Relaxed structures from a DFT study of La on Ir's site at the coherent twin boundary on (111) in Ir (Fm-3m)

They can include metastable forms and reference structures, such as a clean host or a free molecule. Learned potentials proposed many of the starting structures, and made any amorphous part.

A guest at one site (Ir191La), relaxed in r2SCAN:
192
Lattice="8.1569 -4.7094 0 0 9.4187 0 0 0 35.5277" pbc="T T T"
Ir 4.078 -2.355 -0.003
Ir 6.758 -2.287 -0.003
La 0 0 -0.003
Ir 2.797 0 -0.003
Ir 5.438 0 -0.003
Ir 6.758 2.287 -0.003
Ir 1.399 2.423 -0.003
Ir 4.078 2.355 -0.003
Ir 0 4.709 -0.003
Ir 2.719 4.709 -0.003
Ir 5.359 4.709 -0.003
Ir 1.399 6.996 -0.003
Ir 5.45 -3.146 2.22
Ir 4.085 -0.788 2.238
Ir 6.796 -0.778 2.238
Ir 2.707 1.563 2.22
Ir 5.432 1.565 2.238
Ir 1.361 3.932 2.238
Ir 4.072 3.922 2.238
Ir 0 6.293 2.22
Ir 2.725 6.275 2.238
Ir 1.406 -0.812 2.313
Ir 0 1.624 2.313
Ir 6.751 3.898 2.313
Ir 6.794 -3.923 4.472
Ir 2.742 -1.583 4.5
Ir 5.443 -1.57 4.461
Ir 1.363 0.787 4.472
Ir 4.075 0.781 4.461
Ir 6.795 0.789 4.461
Ir 2.714 3.139 4.461
Ir 5.414 3.126 4.5
Ir 0 3.167 4.5
Ir 1.361 5.499 4.461
Ir 4.081 5.49 4.461
Ir 0 7.845 4.472
Ir 4.08 -2.356 6.671
Ir 6.796 -2.355 6.679
Ir 0 0 6.671
Ir 2.719 0.001 6.679
Ir 5.438 0 6.671
Ir 1.36 2.354 6.679
Ir 4.077 2.354 6.671
Ir 6.798 2.354 6.679
Ir 0 4.711 6.671
Ir 2.719 4.709 6.671
Ir 5.438 4.71 6.679
Ir 1.359 7.063 6.679
Ir 5.44 -3.141 8.898
Ir 1.36 -0.785 8.898
Ir 4.08 -0.786 8.9
Ir 6.798 -0.783 8.9
Ir 0 1.57 8.898
Ir 2.717 1.569 8.898
Ir 5.436 1.569 8.9
Ir 1.359 3.927 8.9
Ir 4.077 3.923 8.9
Ir 6.797 3.924 8.898
Ir 0 6.281 8.898
Ir 2.721 6.278 8.9
Ir 4.078 -2.355 11.122
Ir 6.798 -2.354 11.124
Ir 0 0 11.122
Ir 2.719 -0.001 11.124
Ir 5.438 0 11.122
Ir 1.359 2.355 11.124
Ir 4.078 2.355 11.122
Ir 6.796 2.355 11.124
Ir 0 4.709 11.122
Ir 2.719 4.709 11.122
Ir 5.438 4.708 11.124
Ir 1.361 7.064 11.124
Ir 6.798 -3.925 13.327
Ir 2.719 -1.57 13.328
Ir 5.437 -1.57 13.326
Ir 1.359 0.785 13.327
Ir 4.079 0.785 13.326
Ir 6.798 0.784 13.326
Ir 0 3.14 13.328
Ir 2.72 3.14 13.326
Ir 5.437 3.139 13.328
Ir 1.359 5.494 13.326
Ir 4.078 5.495 13.326
Ir 0 7.849 13.327
Ir 5.438 -3.14 15.546
Ir 1.359 -0.785 15.545
Ir 4.078 -0.785 15.545
Ir 6.798 -0.785 15.545
Ir 0 1.57 15.545
Ir 2.719 1.57 15.546
Ir 5.438 1.57 15.545
Ir 1.359 3.924 15.545
Ir 4.079 3.924 15.545
Ir 6.797 3.924 15.545
Ir 0 6.28 15.546
Ir 2.719 6.279 15.545
Ir 4.078 -2.355 17.76
Ir 6.797 -2.355 17.76
Ir 0 0 17.76
Ir 2.719 0 17.76
Ir 5.438 0 17.76
Ir 1.36 2.355 17.76
Ir 4.078 2.355 17.76
Ir 6.797 2.355 17.76
Ir 0 4.709 17.76
Ir 2.719 4.709 17.76
Ir 5.438 4.709 17.76
Ir 1.36 7.064 17.76
Ir 6.797 -3.924 19.976
Ir 2.719 -1.57 19.975
Ir 5.438 -1.57 19.976
Ir 1.359 0.785 19.976
Ir 4.078 0.785 19.976
Ir 6.798 0.785 19.976
Ir 0 3.139 19.975
Ir 2.719 3.139 19.976
Ir 5.438 3.14 19.975
Ir 1.359 5.494 19.976
Ir 4.079 5.495 19.976
Ir 0 7.849 19.976
Ir 5.437 -3.139 22.193
Ir 1.359 -0.785 22.194
Ir 4.079 -0.785 22.194
Ir 6.798 -0.784 22.194
Ir 0 1.57 22.194
Ir 2.719 1.57 22.193
Ir 5.437 1.57 22.194
Ir 1.359 3.925 22.194
Ir 4.078 3.924 22.194
Ir 6.798 3.925 22.194
Ir 0 6.279 22.193
Ir 2.72 6.279 22.194
Ir 4.078 -2.355 24.399
Ir 6.796 -2.355 24.397
Ir 0 0 24.398
Ir 2.719 0.001 24.397
Ir 5.438 0 24.399
Ir 1.361 2.354 24.397
Ir 4.078 2.355 24.399
Ir 6.798 2.354 24.397
Ir 0 4.709 24.399
Ir 2.719 4.709 24.399
Ir 5.438 4.71 24.397
Ir 1.359 7.063 24.397
Ir 6.797 -3.924 26.622
Ir 2.717 -1.569 26.623
Ir 5.436 -1.569 26.621
Ir 1.36 0.785 26.622
Ir 4.08 0.786 26.621
Ir 6.798 0.783 26.621
Ir 0 3.138 26.623
Ir 2.721 3.14 26.621
Ir 5.44 3.141 26.623
Ir 1.359 5.492 26.621
Ir 4.077 5.496 26.621
Ir 0 7.848 26.622
Ir 4.077 -2.354 28.85
Ir 6.798 -2.354 28.841
Ir 0 0 28.85
Ir 2.719 -0.001 28.841
Ir 5.438 0 28.85
Ir 1.359 2.355 28.841
Ir 4.08 2.356 28.85
Ir 6.796 2.355 28.841
Ir 0 4.708 28.85
Ir 2.719 4.709 28.85
Ir 5.438 4.708 28.841
Ir 1.36 7.064 28.841
Ir 5.414 -3.126 31.021
Ir 1.363 -0.787 31.049
Ir 0 1.574 31.049
Ir 2.742 1.583 31.021
Ir 6.794 3.923 31.049
Ir 0 6.252 31.021
Ir 4.075 -0.781 31.06
Ir 6.795 -0.789 31.06
Ir 5.443 1.57 31.06
Ir 1.361 3.92 31.06
Ir 4.081 3.928 31.06
Ir 2.714 6.28 31.06
Ir 6.751 -3.898 33.207
Ir 1.406 0.812 33.207
Ir 0 7.795 33.207
Ir 2.707 -1.563 33.301
Ir 5.432 -1.565 33.283
Ir 4.085 0.788 33.283
Ir 6.796 0.778 33.283
Ir 0 3.126 33.301
Ir 2.725 3.144 33.283
Ir 5.45 3.146 33.301
Ir 1.361 5.487 33.283
Ir 4.072 5.497 33.283
